Relaxed crystal structures

Na3AsS3 (R3c), relaxed in r2SCAN+rVV10:
{"group": "R3c", "cell": {"a": 11.272, "c": 8.216}, "sites": [["Na", "18b", 0.2102, 0.2669, 0.23], ["As", "6a", 0, 0, 0.0082], ["S", "18b", 0.2013, 0.0453, 0.3929]]}

Li3AlS3 (C2221), relaxed in r2SCAN+rVV10:
{"group": "C222_1", "cell": {"a": 5.599, "b": 16.255, "c": 5.451}, "sites": [["Al", "4b", 0, 0.0799, 0.25], ["Li", "4b", 0, 0.4253, 0.25], ["Li", "4b", 0, 0.2589, 0.25], ["Li", "4b", 0, 0.754, 0.25], ["S", "4a", 0.7744, 0, 0], ["S", "8c", 0.7616, 0.1635, 0.4757]]}

Li3AlS3 (C2), relaxed in r2SCAN+rVV10:
{"group": "C2", "cell": {"a": 6.763, "b": 11.861, "c": 6.21, "beta": 90.36}, "sites": [["Al", "4c", 0.1726, 0, 0.8513], ["Li", "4c", 0.1685, 0.3288, 0.8546], ["Li", "4c", 0.1559, 0.6772, 0.8375], ["Li", "2b", 0, 0.196, 0.5], ["Li", "2b", 0, 0.4997, 0.5], ["S", "4c", 0.1572, 0.0021, 0.2225], ["S", "4c", 0.169, 0.3456, 0.253], ["S", "4c", 0.1846, 0.6556, 0.2643]]}

Li3AlS3 (C2), relaxed in r2SCAN:
{"group": "C2", "cell": {"a": 6.784, "b": 11.898, "c": 6.278, "beta": 90.24}, "sites": [["Al", "4c", 0.1725, 0, 0.8523], ["Li", "4c", 0.1684, 0.3287, 0.8555], ["Li", "4c", 0.1559, 0.6772, 0.8383], ["Li", "2b", 0, 0.1975, 0.5], ["Li", "2b", 0, 0.5, 0.5], ["S", "4c", 0.1566, 0.0021, 0.2195], ["S", "4c", 0.1688, 0.346, 0.2511], ["S", "4c", 0.1851, 0.6551, 0.263]]}

Li5AlS4 (P21/m), relaxed in r2SCAN+rVV10:
{"group": "P2_1/m", "cell": {"a": 6.828, "b": 7.762, "c": 6.188, "beta": 90.62}, "sites": [["Al", "2e", 0.3266, 0.25, 0.867], ["Li", "2e", 0.6657, 0.25, 0.1549], ["Li", "4f", 0.8346, 0.0149, 0.854], ["Li", "2e", 0.0292, 0.25, 0.4839], ["Li", "2d", 0.5, 0, 0.5], ["S", "2e", 0.3249, 0.25, 0.2324], ["S", "2e", 0.6348, 0.25, 0.746], ["S", "4f", 0.1699, 0.0141, 0.7417]]}

Li3AlS3 (P21), relaxed in r2SCAN+rVV10:
{"group": "P2_1", "cell": {"a": 6.858, "b": 6.25, "c": 6.544, "beta": 118.27}, "sites": [["Al", "2a", 0.169, 0.5, 0.1848], ["S", "2a", 0.1409, 0.8632, 0.1254], ["S", "2a", 0.4691, 0.3951, 0.1645], ["S", "2a", 0.1466, 0.4147, 0.501], ["Li", "2a", 0.483, 0.9968, 0.1718], ["Li", "2a", 0.2189, 1.0381, 0.5085], ["Li", "2a", 0.1853, 0.7224, 0.7755]]}

Li3AlS3 (P1), relaxed in r2SCAN+rVV10:
{"group": "P1", "cell": {"a": 6.906, "b": 6.772, "c": 7.294, "alpha": 62.1, "beta": 117.74, "gamma": 120.15}, "sites": [["Al", "1a", 0.123, 0.223, 0.851], ["Al", "1a", 0.8744, 0.7644, 0.1446], ["Li", "1a", 0.7475, 0.5118, 0.8462], ["Li", "1a", 0.206, 0.4538, 0.1721], ["Li", "1a", 0.4333, 0.8572, 0.8499], ["Li", "1a", 0.532, 0.0819, 0.1482], ["Li", "1a", -0.0118, -0.0318, 0.5124], ["Li", "1a", 0.682, 0.3483, 0.4973], ["S", "1a", 0.2204, 0.0665, 0.2281], ["S", "1a", 0.7701, 0.9208, 0.7667], ["S", "1a", 0.8802, 0.404, 0.2464], ["S", "1a", 0.064, 0.5534, 0.7593], ["S", "1a", 0.611, 0.7348, 0.2587], ["S", "1a", 0.371, 0.2179, 0.7414]]}

Na3AlS3 (C2), relaxed in r2SCAN+rVV10:
{"group": "C2", "cell": {"a": 7.523, "b": 13.287, "c": 6.243, "beta": 87.71}, "sites": [["Al", "4c", 0.1677, 0, 0.8539], ["Na", "4c", 0.1803, 0.3328, 0.7986], ["Na", "4c", 0.152, 0.6804, 0.8032], ["Na", "2b", 0, 0.1629, 0.5], ["Na", "2b", 0, 0.5008, 0.5], ["S", "4c", 0.1293, 0.0061, 0.2209], ["S", "4c", 0.186, 0.3608, 0.2529], ["S", "4c", 0.1976, 0.6412, 0.2633]]}

Li3AlS3 (Cc), relaxed in r2SCAN+rVV10:
{"group": "Cc", "cell": {"a": 11.688, "b": 6.887, "c": 6.175, "beta": 89.97}, "sites": [["Al", "4a", 0, 0.1751, 0.5], ["S", "4a", 0.016, 0.1366, 0.8698], ["S", "4a", 0.1683, 0.3002, 0.404], ["S", "4a", 0.8428, 0.3342, 0.4132], ["Li", "4a", 0.1761, 0.3693, 0.011], ["Li", "4a", 0.863, 0.3179, 0.0153], ["Li", "4a", 0.201, 0.9933, 0.698]]}

Li3AlS3 (Cmc21), relaxed in r2SCAN+rVV10:
{"group": "Cmc2_1", "cell": {"a": 12.096, "b": 6.802, "c": 6.087}, "sites": [["Li", "4a", 0, 0.0343, 0], ["Li", "8b", 0.1861, 0.1826, 0.1618], ["Al", "4a", 0, 0.3494, 0.6571], ["S", "4a", 0, 0.3386, 0.279], ["S", "8b", 0.1444, 0.1668, 0.7614]]}

Li3AlS3 (C2/m), relaxed in r2SCAN+rVV10:
{"group": "C2/m", "cell": {"a": 6.729, "b": 11.865, "c": 6.211, "beta": 91.03}, "sites": [["Al", "4i", 0.1715, 0, 0.85], ["Li", "8j", 0.1552, 0.3312, 0.8533], ["Li", "4h", 0, 0.1954, 0.5], ["S", "4i", 0.1592, 0, 0.2251], ["S", "8j", 0.1907, 0.3394, 0.2542]]}

Li3AlS3 (C2), relaxed in r2SCAN+rVV10:
{"group": "C2", "cell": {"a": 6.64, "b": 12.083, "c": 6.221, "beta": 90.41}, "sites": [["Al", "4c", 0.1857, 0, 0.8569], ["Li", "4c", 0.2015, 0.3383, 0.6736], ["Li", "4c", 0.1752, 0.6916, 0.8619], ["Li", "2b", 0, 0.1508, 0.5], ["Li", "2b", 0, 0.5249, 0.5], ["S", "4c", 0.1524, 0.0105, 0.2236], ["S", "4c", 0.1642, 0.353, 0.2755], ["S", "4c", 0.1744, 0.6561, 0.2583]]}

Li3AlS3 (P1), relaxed in r2SCAN+rVV10:
{"group": "P1", "cell": {"a": 6.371, "b": 6.712, "c": 6.765, "alpha": 119.12, "beta": 90.36, "gamma": 90.65}, "sites": [["Li", "1a", 0, 0, 0], ["Li", "1a", 0.0047, 0.22, 0.5779], ["Li", "1a", 0.2037, 0.5969, 0.9714], ["Li", "1a", 0.3808, 0.263, 0.2744], ["Li", "1a", 0.6517, 0.9077, 0.2446], ["Li", "1a", 0.6594, 0.3114, 0.9667], ["Al", "1a", 0.3791, 0.9343, 0.6132], ["Al", "1a", 0.6823, 0.5943, 0.6128], ["S", "1a", 0.2646, 0.2304, 0.9234], ["S", "1a", 0.2692, 0.9423, 0.3059], ["S", "1a", 0.3234, 0.6065, 0.6238], ["S", "1a", 0.7426, 0.9332, 0.6152], ["S", "1a", 0.7694, 0.2801, 0.2963], ["S", "1a", 0.8259, 0.6099, 0.9178]]}
